Relaxed structures: Pmc21 ScAlN2(010) [wurtzite (10-10)] on R-3 NiTiO3(10-11)

3 cells of ScAlN2(010) on 1 of NiTiO3(10-11), with [001] along [1-210]; the film is strained by +1.7% and −4.1% in the plane and +1.0% along its normal. The learned potential PET-MAD placed the film on the substrate, for up to three pairs of terminations. DFT then relaxed up to 6 Å on each side of the interface, with the rest of the substrate held and the rest of the film rigid, and the same atoms of each slab alone.

The interface (24 Al, 48 N, 20 Ni, 60 O, 24 Sc and 20 Ti atoms), relaxed in r2SCAN+rVV10:
196
Lattice="5.0184 0 0 0 9.5549 0 0 0 57.6" pbc="T T F"
O 1.79 3.772 7.014
O 4.299 8.549 7.014
Ni 0.096 2.924 7.503
Ni 2.604 7.702 7.504
O 3.681 1.502 7.928
O 1.171 6.276 7.926
Ti 4.942 0.015 8.274
Ti 2.434 4.793 8.274
O 4.221 4.237 8.579
O 1.711 9.016 8.58
O 0.914 1.846 8.952
O 3.424 6.622 8.952
Ti 2.558 1.149 9.374
Ti 0.05 5.926 9.374
O 1.522 4.478 9.816
O 4.03 9.257 9.817
Ni 0.012 3.148 10.328
Ni 2.521 7.925 10.328
O 3.226 2.331 10.665
O 0.717 7.107 10.665
O 1.821 0.199 11.152
O 4.33 4.977 11.152
Ni 2.533 4.119 11.535
Ni 0.024 8.896 11.535
O 0.98 2.743 12.055
O 3.489 7.52 12.054
Ti 2.509 1.381 12.403
Ti 0 6.159 12.403
O 4.199 0.667 12.78
O 1.69 5.445 12.78
O 3.329 3.122 13.22
O 0.819 7.9 13.22
Ti 0 2.408 13.597
Ti 2.509 7.186 13.597
O 1.541 1.046 13.971
O 4.05 5.824 13.971
Ni 2.509 4.507 14.449
Ni 0 9.284 14.449
O 0.722 3.631 14.818
O 3.231 8.408 14.818
O 4.297 1.477 15.323
O 1.788 6.254 15.323
Ni 2.509 0.601 15.692
Ni 0 5.378 15.692
O 3.477 4.061 16.171
O 0.968 8.838 16.171
Ti 0 2.699 16.545
Ti 2.509 7.477 16.545
O 1.69 1.985 16.921
O 4.199 6.762 16.921
O 0.819 4.44 17.362
O 3.329 9.217 17.362
Ti 2.509 3.726 17.738
Ti 0 8.503 17.738
O 4.05 2.364 18.112
O 1.541 7.141 18.112
Ni 2.509 1.047 18.591
Ni 0 5.824 18.591
O 0.722 0.171 18.959
O 3.231 4.949 18.959
O 1.788 2.794 19.465
O 4.297 7.572 19.465
Ni 0 1.919 19.834
Ni 2.509 6.696 19.834
O 3.477 0.601 20.312
O 0.968 5.379 20.312
Ti 2.509 4.017 20.686
Ti 0 8.794 20.686
O 4.199 3.303 21.063
O 1.69 8.08 21.063
O 0.819 0.981 21.503
O 3.329 5.758 21.503
Ti 2.505 0.265 21.875
Ti 0.009 5.059 21.908
O 1.546 3.701 22.261
O 4.056 8.442 22.262
Ni 4.971 2.387 22.676
Ni 2.519 7.133 22.744
O 3.178 1.487 23.1
O 0.763 6.212 23.174
O 1.719 8.839 23.541
O 4.313 4.106 23.676
Ni 2.492 3.222 24.032
Ni 5.011 7.965 24.04
O 0.878 1.923 24.334
O 3.541 6.646 24.509
Ti 2.349 0.484 24.821
Ti 0.125 5.247 24.94
O 3.987 9.335 25.155
O 1.738 4.515 25.465
Ti 4.855 1.435 25.729
O 3.048 2.149 25.691
O 1.041 6.985 25.676
Ti 2.768 6.33 26.109
O 1.224 0.168 26.254
O 4.118 4.979 26.481
O 0.118 2.522 27.125
Ni 1.943 3.173 27.062
O 3.876 7.404 27.253
Ni 0.927 8.091 27.272
Sc 4.095 5.532 28.662
N 1.943 5.523 28.775
N 2.048 2.378 28.928
Sc 4.12 2.356 28.887
N 1.712 8.639 28.913
Sc 3.824 8.583 28.93
Al 1.425 0.763 29.788
Al 1.507 3.969 29.821
N 4.569 0.702 29.944
Al 1.391 7.005 29.866
N 4.633 3.985 29.956
N 4.528 7.029 30.009
N 2.066 0.711 31.562
N 2.091 3.913 31.599
N 2.051 7.07 31.61
Al 3.946 0.715 31.715
Al 3.968 3.915 31.707
Al 3.929 7.055 31.759
Sc 1.526 2.305 32.715
N 4.401 2.307 32.674
Sc 1.509 5.479 32.75
N 4.396 5.482 32.712
Sc 1.505 8.679 32.722
N 4.381 8.673 32.686
N 1.88 2.264 34.831
Sc 4.022 2.262 34.788
N 1.88 5.449 34.831
Sc 4.022 5.447 34.788
N 1.88 8.634 34.831
Sc 4.022 8.632 34.788
Al 1.442 0.668 35.796
Al 1.442 3.853 35.796
Al 1.442 7.038 35.796
N 4.585 0.668 35.93
N 4.585 3.853 35.93
N 4.585 7.038 35.93
N 2.077 0.671 37.552
N 2.077 3.856 37.552
N 2.077 7.041 37.552
Al 3.953 0.668 37.688
Al 3.953 3.853 37.688
Al 3.953 7.038 37.688
Sc 1.516 2.263 38.696
N 4.388 2.266 38.653
Sc 1.516 5.448 38.696
N 4.388 5.451 38.653
Sc 1.516 8.633 38.696
N 4.388 8.636 38.653
N 1.88 2.264 40.803
Sc 4.022 2.262 40.76
N 1.88 5.449 40.803
Sc 4.022 5.447 40.76
N 1.88 8.634 40.803
Sc 4.022 8.632 40.76
Al 1.442 0.668 41.768
Al 1.442 3.853 41.768
Al 1.442 7.038 41.768
N 4.585 0.668 41.903
N 4.585 3.853 41.903
N 4.585 7.038 41.903
N 2.077 0.671 43.524
N 2.077 3.856 43.524
N 2.077 7.041 43.524
Al 3.953 0.668 43.66
Al 3.953 3.853 43.66
Al 3.953 7.038 43.66
N 4.388 2.266 44.626
N 4.388 5.451 44.626
N 4.388 8.636 44.626
Sc 1.516 2.263 44.668
Sc 1.516 5.448 44.668
Sc 1.516 8.633 44.668
Sc 4.022 2.268 46.725
Sc 4.022 5.453 46.725
Sc 4.022 8.638 46.725
N 1.883 2.268 46.768
N 1.883 5.453 46.768
N 1.883 8.638 46.768
Al 1.438 0.675 47.713
Al 1.438 3.86 47.713
Al 1.438 7.045 47.713
N 4.589 0.675 47.849
N 4.589 3.86 47.849
N 4.589 7.045 47.849
N 2.091 0.674 49.487
N 2.091 3.859 49.487
N 2.091 7.044 49.487
Al 4.011 0.673 49.653
Al 4.011 3.858 49.653
Al 4.011 7.043 49.653
N 4.48 2.265 50.532
N 4.48 5.45 50.532
N 4.48 8.635 50.532
Sc 1.486 2.267 50.551
Sc 1.486 5.452 50.551
Sc 1.486 8.637 50.551

The strained slab of Pmc21 ScAlN2(010) [wurtzite (10-10)] alone (24 Al, 48 N and 24 Sc atoms), relaxed in r2SCAN+rVV10:
96
Lattice="5.0184 0 0 0 9.5549 0 0 0 35.84" pbc="T T F"
N 1.974 2.253 7.122
Sc 3.998 2.253 7.076
N 1.974 5.438 7.121
Sc 3.998 5.438 7.076
N 1.974 8.623 7.122
Sc 3.998 8.623 7.076
Al 1.489 0.66 7.997
Al 1.489 3.845 7.997
Al 1.489 7.03 7.997
N 4.58 0.66 8.15
N 4.58 3.845 8.15
N 4.58 7.03 8.15
N 2.064 0.661 9.798
N 2.064 3.846 9.798
N 2.064 7.031 9.798
Al 3.934 0.661 9.93
Al 3.934 3.846 9.93
Al 3.934 7.031 9.93
Sc 1.508 2.253 10.921
N 4.387 2.253 10.875
Sc 1.508 5.438 10.921
N 4.387 5.438 10.876
Sc 1.508 8.623 10.921
N 4.387 8.623 10.875
Sc 4.018 2.249 12.98
N 1.875 2.251 13.023
N 1.875 5.436 13.023
Sc 4.018 5.434 12.98
N 1.875 8.621 13.023
Sc 4.018 8.619 12.98
Al 1.437 0.654 13.988
Al 1.437 3.839 13.988
Al 1.437 7.024 13.988
N 4.581 0.655 14.123
N 4.581 3.84 14.123
N 4.581 7.025 14.123
N 2.072 0.657 15.744
N 2.072 3.842 15.744
N 2.072 7.027 15.744
Al 3.948 0.655 15.88
Al 3.948 3.84 15.88
Al 3.948 7.025 15.88
N 4.383 2.253 16.845
N 4.383 5.438 16.845
N 4.383 8.623 16.845
Sc 1.511 2.249 16.888
Sc 1.511 5.434 16.888
Sc 1.511 8.619 16.888
Sc 4.018 2.249 18.953
N 1.875 2.251 18.995
N 1.875 5.436 18.995
Sc 4.018 5.434 18.953
N 1.875 8.621 18.995
Sc 4.018 8.619 18.953
Al 1.437 0.654 19.96
Al 1.437 3.839 19.96
Al 1.437 7.024 19.96
N 4.581 0.655 20.095
N 4.581 3.84 20.095
N 4.581 7.025 20.095
N 2.072 0.657 21.717
N 2.072 3.842 21.717
N 2.072 7.027 21.717
Al 3.948 0.655 21.852
Al 3.948 3.84 21.852
Al 3.948 7.025 21.852
N 4.383 2.253 22.818
N 4.383 5.438 22.818
N 4.383 8.623 22.818
Sc 1.511 2.249 22.86
Sc 1.511 5.434 22.86
Sc 1.511 8.619 22.86
Sc 4.018 2.255 24.918
Sc 4.018 5.439 24.918
Sc 4.018 8.624 24.918
N 1.878 2.255 24.96
N 1.878 5.44 24.96
N 1.878 8.625 24.96
Al 1.433 0.662 25.906
Al 1.433 3.847 25.906
Al 1.433 7.032 25.906
N 4.584 0.661 26.042
N 4.584 3.846 26.042
N 4.584 7.031 26.042
N 2.086 0.66 27.68
N 2.086 3.845 27.68
N 2.086 7.03 27.68
Al 4.006 0.66 27.845
Al 4.006 3.845 27.845
Al 4.006 7.03 27.845
Sc 1.481 2.254 28.743
N 4.475 2.251 28.724
Sc 1.481 5.439 28.743
N 4.475 5.436 28.724
Sc 1.481 8.623 28.743
N 4.475 8.621 28.724
